Relaxed structures from a DFT study of Pt on Si's site in GeSi3 (P-4m2)

They can include metastable forms and reference structures, such as a clean host or a free molecule. Learned potentials proposed many of the starting structures, and made any amorphous part.

A periodic cell (Ge12PtSi35), relaxed in DD-RSH-CAM:
48
Lattice="-3.8855 -7.7711 -5.4926 3.8855 -7.7711 5.4926 -7.7711 3.8855 5.4926" pbc="T T T"
Si -6.013 -5.822 -2.728
Si -1.925 -7.683 -1.503
Si -1.958 -3.992 -1.502
Si -1.945 -11.645 -1.394
Si -5.839 -7.772 -1.417
Si -5.863 -3.869 -1.395
Ge -3.86 -7.746 -0.06
Ge -3.867 -3.905 -0.054
Ge -0.012 -15.499 0.036
Ge -0.02 -11.686 0.035
Ge -7.754 -7.775 0.021
Ge -7.766 -3.835 0.072
Si -3.891 -9.694 1.378
Si -0.042 -9.716 1.373
Si -7.724 -5.825 1.407
Si -3.885 -5.83 1.383
Si -0.011 -5.832 1.381
Si -3.772 -1.952 1.364
Si 0.031 -1.943 1.352
Si -0.167 -13.591 1.558
Si -7.612 -1.944 1.584
Pt -9.722 -1.947 2.549
Si -1.965 -9.699 2.745
Si 1.901 -9.735 2.714
Si -9.688 -5.807 2.694
Si -1.947 -5.828 2.74
Si 1.93 -5.827 2.731
Si -1.875 -1.947 2.73
Si -5.816 -9.703 2.766
Si -5.8 -5.845 2.78
Si -5.636 -1.954 2.764
Si -5.824 -11.628 4.143
Si -5.822 -7.79 4.148
Si -1.961 -7.768 4.1
Si 1.935 -7.774 4.106
Si -5.793 -3.892 4.103
Si -1.946 -3.886 4.08
Si -5.801 -0.007 4.1
Ge -7.79 -3.874 5.438
Ge -7.798 -0.023 5.424
Ge -0.013 -7.767 5.494
Ge -3.871 -3.893 5.519
Ge -0.015 -3.874 5.488
Ge -3.876 -7.814 5.567
Si -3.908 -5.838 6.913
Si -0.118 -5.817 6.889
Si -3.877 -1.945 6.913
Si -2.002 -5.814 8.29

A periodic cell (Ge12PtSi35, charge -1, atomic moments summing to 0.5 μB), relaxed in DD-RSH-CAM:
48
Lattice="-3.8855 -7.7711 -5.4926 3.8855 -7.7711 5.4926 -7.7711 3.8855 5.4926" pbc="T T T"
Si -5.945 -5.825 -2.763
Si -1.957 -11.608 -1.417
Si -5.826 -7.751 -1.403
Si -1.933 -7.618 -1.416
Si -1.952 -4.049 -1.443
Si -5.843 -3.887 -1.406
Ge -0.021 -15.5 0.021
Ge -0.043 -11.676 0.008
Ge -3.897 -11.644 0.003
Ge -7.764 -7.752 0.019
Ge -3.865 -7.763 -0.008
Ge -0.019 -7.768 -0.004
Ge -3.869 -3.893 -0.022
Ge -0.021 -3.879 -0.03
Ge -7.752 -3.83 0.042
Si -3.897 -9.708 1.409
Si -0.02 -9.731 1.384
Si -7.745 -5.798 1.412
Si -3.896 -5.824 1.404
Si 0.007 -5.817 1.388
Si -3.802 -1.94 1.394
Si 0.031 -1.914 1.378
Si -0.111 -13.572 1.485
Si -7.669 -1.916 1.51
Pt -9.726 -1.953 2.581
Si 1.908 -9.799 2.743
Si -1.948 -9.707 2.75
Si -1.936 -5.809 2.736
Si 1.931 -5.817 2.749
Si -9.698 -5.74 2.735
Si -5.706 -1.935 2.744
Si -1.888 -1.929 2.748
Si -5.829 -9.704 2.775
Si -5.817 -5.831 2.786
Si -5.829 -11.638 4.136
Si -5.827 -7.777 4.144
Si -1.942 -7.752 4.077
Si 1.943 -7.799 4.088
Si -5.825 -3.87 4.102
Si -1.95 -3.876 4.091
Si -5.818 0.004 4.098
Ge -3.852 -7.795 5.524
Ge -0.002 -7.77 5.491
Ge -3.892 -3.882 5.516
Si -3.918 -5.839 6.904
Si -0.09 -5.823 6.894
Si -3.885 -1.931 6.909
Si -1.999 -5.812 8.27

A periodic cell (Ge12PtSi35, charge -2), relaxed in DD-RSH-CAM:
48
Lattice="-3.8855 -7.7711 -5.4926 3.8855 -7.7711 5.4926 -7.7711 3.8855 5.4926" pbc="T T T"
Si -5.849 -5.845 -2.825
Si -1.971 -11.585 -1.446
Si -5.828 -7.745 -1.412
Si -1.914 -7.564 -1.376
Si -5.812 -3.923 -1.45
Si -1.983 -4.088 -1.339
Ge -0.061 -11.678 -0.03
Ge -0.01 -7.777 0.022
Ge -3.866 -7.749 -0.004
Ge -7.73 -3.87 -0.043
Ge -3.902 -3.863 0.028
Ge -0.035 -3.862 0.018
Si -0.022 -13.598 1.383
Si -0.014 -9.753 1.375
Si -3.904 -9.707 1.393
Si -7.773 -5.799 1.386
Si -3.911 -5.817 1.418
Si 0.012 -5.819 1.405
Si -7.771 -1.984 1.414
Si -3.872 -1.916 1.428
Si 0.013 -1.898 1.391
Pt -9.737 -1.927 2.639
Si -5.84 -9.72 2.747
Si -1.949 -9.726 2.729
Si -1.942 -5.817 2.739
Si -9.711 -5.685 2.744
Si -5.822 -1.928 2.713
Si -1.924 -1.923 2.749
Si 1.901 -9.863 2.754
Si -5.845 -5.832 2.767
Si 1.932 -5.824 2.752
Si -5.836 -11.669 4.093
Si -5.847 -7.783 4.108
Si -1.953 -7.771 4.065
Si 1.932 -7.84 4.057
Si -5.849 -3.867 4.081
Si -1.961 -3.878 4.088
Si -5.866 0 4.085
Ge -3.873 -7.822 5.486
Ge -0.009 -7.776 5.479
Ge 3.851 -7.752 5.462
Ge -3.916 -3.903 5.501
Ge -0.016 -3.874 5.485
Ge -3.905 0.015 5.484
Si -3.932 -5.875 6.885
Si -0.047 -5.831 6.881
Si -3.899 -1.941 6.884
Si -1.989 -5.832 8.226

A periodic cell (Ge12PtSi35, charge -4), relaxed in DD-RSH-CAM:
48
Lattice="-3.8855 -7.7711 -5.4926 3.8855 -7.7711 5.4926 -7.7711 3.8855 5.4926" pbc="T T T"
Si -5.785 -5.835 -2.852
Si -1.947 -9.649 -2.671
Si -5.792 -3.924 -1.451
Si -1.954 -11.628 -1.443
Si -5.805 -7.729 -1.423
Si -1.917 -7.656 -1.447
Si -1.925 -3.956 -1.442
Ge -0.04 -11.714 -0.009
Ge -3.833 -7.794 -0.023
Ge -0.04 -7.81 0.007
Ge -7.774 -7.731 -0.017
Ge -7.71 -3.836 -0.001
Ge -3.837 -3.837 -0.022
Ge -0.045 -3.795 0.011
Si 0.031 -5.796 1.324
Si 0.096 -13.62 1.411
Si -0.007 -9.766 1.399
Si -3.912 -9.724 1.404
Si -7.791 -5.791 1.414
Si -3.874 -5.812 1.356
Si -3.874 -1.918 1.429
Si 0.043 -1.869 1.422
Si -7.801 -1.938 1.451
Si -1.948 -9.724 2.739
Si -5.811 -5.82 2.741
Si -1.901 -5.793 2.695
Pt -9.692 -1.92 2.709
Si -5.823 -1.907 2.713
Si -1.915 -1.903 2.741
Si -5.838 -9.716 2.772
Si 1.873 -9.743 2.814
Si 1.912 -7.759 4.026
Si -1.945 -7.736 4.036
Si -5.833 -11.663 4.123
Si -5.829 -7.756 4.113
Si -5.859 -3.858 4.075
Si -1.946 -3.865 4.071
Si -5.872 0.02 4.088
Ge -3.847 -7.808 5.505
Ge -0.01 -7.763 5.477
Ge 3.828 -7.728 5.467
Ge -3.905 -3.903 5.496
Ge -0.004 -3.9 5.492
Si -3.965 -5.856 6.917
Si -0.042 -5.841 6.911
Si -3.874 -1.927 6.871
Si -1.993 -5.812 8.237
Si -5.829 -1.914 8.202

A periodic cell (Ge12PtSi35, charge -3, atomic moments summing to 0.5 μB), relaxed in DD-RSH-CAM:
48
Lattice="-3.8855 -7.7711 -5.4926 3.8855 -7.7711 5.4926 -7.7711 3.8855 5.4926" pbc="T T T"
Si -5.831 -5.853 -2.836
Si -1.945 -9.618 -2.697
Si -1.971 -11.619 -1.446
Si -5.821 -7.747 -1.41
Si -1.928 -7.625 -1.401
Si -1.952 -4.043 -1.393
Si -5.81 -3.939 -1.443
Ge -0.063 -11.709 -0.014
Ge -3.857 -7.793 -0.001
Ge -0.034 -7.807 0.021
Ge -7.729 -3.853 -0.015
Ge -3.87 -3.857 0.002
Ge -0.047 -3.829 0.021
Si 0.024 -13.621 1.401
Si -0.013 -9.772 1.391
Si -3.916 -9.729 1.416
Si -7.789 -5.8 1.403
Si -3.899 -5.824 1.383
Si 0.014 -5.815 1.363
Si -7.79 -1.957 1.435
Si -3.873 -1.928 1.435
Si 0.031 -1.887 1.413
Si -1.951 -9.737 2.745
Si -1.93 -5.813 2.716
Si 1.926 -5.828 2.738
Pt -9.724 -1.946 2.669
Si -5.826 -1.924 2.717
Si 1.883 -9.823 2.794
Si -5.849 -9.73 2.773
Si -5.834 -5.838 2.755
Si -1.918 -1.923 2.751
Si 1.917 -7.819 4.041
Si -5.844 -11.679 4.117
Si -5.846 -7.777 4.118
Si -1.948 -7.758 4.053
Si -5.864 -3.873 4.08
Si -1.961 -3.882 4.085
Si -5.875 0 4.094
Ge -3.86 -7.819 5.493
Ge -0.012 -7.78 5.485
Ge 3.829 -7.748 5.469
Ge -3.92 -3.908 5.5
Ge -0.016 -3.894 5.494
Ge -3.902 0.02 5.485
Si -3.96 -5.871 6.9
Si -0.059 -5.844 6.901
Si -3.894 -1.942 6.885
Si -2.007 -5.832 8.237

A periodic cell (Ge12PtSi35, atomic moments summing to 1 μB), relaxed in DD-RSH-CAM:
48
Lattice="-3.8855 -7.7711 -5.4926 3.8855 -7.7711 5.4926 -7.7711 3.8855 5.4926" pbc="T T T"
Si -5.835 -5.831 -2.758
Si -1.951 -11.628 -1.404
Si -5.826 -7.761 -1.403
Si -1.938 -7.7 -1.363
Si -1.956 -3.963 -1.362
Si -5.826 -3.887 -1.409
Ge -7.773 -7.764 -0.003
Ge -3.889 -7.764 0.01
Ge 0.004 -7.771 0.012
Ge -7.768 -3.882 -0.011
Ge -3.897 -3.888 0.014
Si -0.004 -13.59 1.405
Si -3.889 -9.719 1.403
Si -0.006 -9.732 1.399
Si -7.766 -5.817 1.394
Si -3.889 -5.827 1.415
Si 0.007 -5.826 1.411
Si -7.763 -1.943 1.402
Si -3.875 -1.933 1.411
Si -0.003 -1.924 1.399
Si -5.831 -9.713 2.745
Si -1.944 -9.714 2.745
Si -9.711 -5.765 2.728
Pt -9.714 -1.943 2.71
Si -5.821 -1.941 2.745
Si -5.832 -5.825 2.754
Si -1.938 -5.82 2.751
Si -1.935 -1.937 2.755
Si -5.826 -11.659 4.084
Si -5.829 -7.773 4.089
Si -1.939 -7.771 4.083
Si 1.944 -7.798 4.098
Si -5.832 -3.882 4.091
Si -1.95 -3.884 4.095
Si -5.83 0.003 4.086
Ge -7.777 -7.763 5.476
Ge -3.881 -7.774 5.482
Ge -0.002 -7.778 5.493
Ge -3.896 -3.889 5.499
Ge -0.006 -3.88 5.493
Ge -7.768 0.001 5.492
Si -3.887 -5.842 6.889
Si -0.007 -5.83 6.883
Si -3.887 -1.94 6.888
Si -5.832 -5.895 8.227
Si -1.946 -5.832 8.234
Si -5.826 -1.941 8.239
Ge -3.879 -3.89 10.974

A periodic cell (Ge12PtSi35, charge -2, atomic moments summing to 1 μB), relaxed in DD-RSH-CAM:
48
Lattice="-3.8855 -7.7711 -5.4926 3.8855 -7.7711 5.4926 -7.7711 3.8855 5.4926" pbc="T T T"
Si -5.91 -5.835 -2.783
Si -1.931 -9.682 -2.729
Si -1.927 -7.681 -1.477
Si -1.94 -3.984 -1.475
Si -1.949 -11.644 -1.416
Si -5.821 -7.758 -1.411
Si -5.826 -3.904 -1.416
Ge -0.035 -15.504 0.015
Ge -0.036 -11.707 0.024
Ge -7.763 -7.76 0.009
Ge -3.846 -7.778 -0.031
Ge -0.035 -7.785 -0.022
Ge -3.847 -3.875 -0.033
Ge -0.038 -3.857 -0.023
Ge -7.734 -3.835 0.039
Si -3.896 -9.71 1.401
Si -0.02 -9.738 1.382
Si -7.759 -5.811 1.41
Si -3.885 -5.826 1.373
Si 0.008 -5.819 1.36
Si -3.818 -1.943 1.401
Si 0.041 -1.916 1.389
Si -0.057 -13.613 1.484
Si -7.693 -1.942 1.512
Pt -9.712 -1.946 2.623
Si -1.949 -9.717 2.75
Si -1.93 -5.819 2.72
Si 1.935 -5.825 2.734
Si -5.725 -1.933 2.747
Si -1.892 -1.934 2.743
Si -5.822 -9.714 2.78
Si 1.889 -9.748 2.768
Si -5.811 -5.842 2.764
Si -5.828 -11.649 4.143
Si -5.826 -7.777 4.143
Si -1.95 -7.755 4.074
Si 1.93 -7.781 4.071
Si -5.828 -3.883 4.091
Si -1.947 -3.885 4.084
Si -5.833 0.004 4.102
Ge -3.856 -7.813 5.539
Ge -0.008 -7.772 5.491
Ge -3.892 -3.896 5.51
Ge -0.01 -3.887 5.496
Si -3.937 -5.845 6.913
Si -0.085 -5.832 6.9
Si -3.873 -1.939 6.902
Si -2.002 -5.814 8.268

A periodic cell (Ge12PtSi35, charge -1, atomic moments summing to 1.5 μB), relaxed in DD-RSH-CAM:
48
Lattice="-3.8855 -7.7711 -5.4926 3.8855 -7.7711 5.4926 -7.7711 3.8855 5.4926" pbc="T T T"
Si -5.813 -5.822 -2.76
Si -1.94 -9.702 -2.732
Pt -1.94 -5.818 -2.724
Si -1.944 -11.65 -1.399
Si -5.822 -7.754 -1.402
Si -1.944 -7.757 -1.413
Si -5.824 -3.884 -1.401
Si -1.941 -3.885 -1.408
Ge -0.009 -15.531 0.008
Ge -3.891 -11.651 0.007
Ge -0.006 -11.663 0.011
Ge -7.773 -7.755 -0.002
Ge -3.874 -7.775 0.001
Ge -0.022 -7.779 -0.001
Ge -7.767 -3.862 0.01
Ge -3.873 -3.868 0
Ge -0.018 -3.858 0.003
Si 0.046 -13.602 1.426
Si -3.895 -9.713 1.41
Si 0.003 -9.721 1.407
Si -7.773 -5.814 1.401
Si -3.884 -5.82 1.39
Si 0 -5.819 1.384
Si -7.805 -1.929 1.426
Si -3.888 -1.929 1.414
Si 0.01 -1.921 1.413
Si -5.826 -5.819 2.749
Si -1.938 -5.815 2.742
Si 1.934 -5.82 2.743
Si -5.841 -1.925 2.744
Si -5.836 -9.712 2.759
Si -1.944 -9.71 2.751
Si 1.935 -9.711 2.76
Si -1.938 -1.925 2.753
Si -5.834 -11.656 4.104
Si -5.833 -7.762 4.097
Si -1.945 -7.759 4.085
Si 1.939 -7.766 4.093
Si -5.841 -3.872 4.09
Si -1.947 -3.875 4.091
Si -5.842 0.011 4.096
Ge -3.883 -7.772 5.5
Ge -0.005 -7.764 5.498
Ge -3.896 -3.879 5.496
Si -3.895 -5.825 6.895
Si -0.006 -5.824 6.897
Si -3.889 -1.932 6.891
Si -1.949 -5.821 8.245
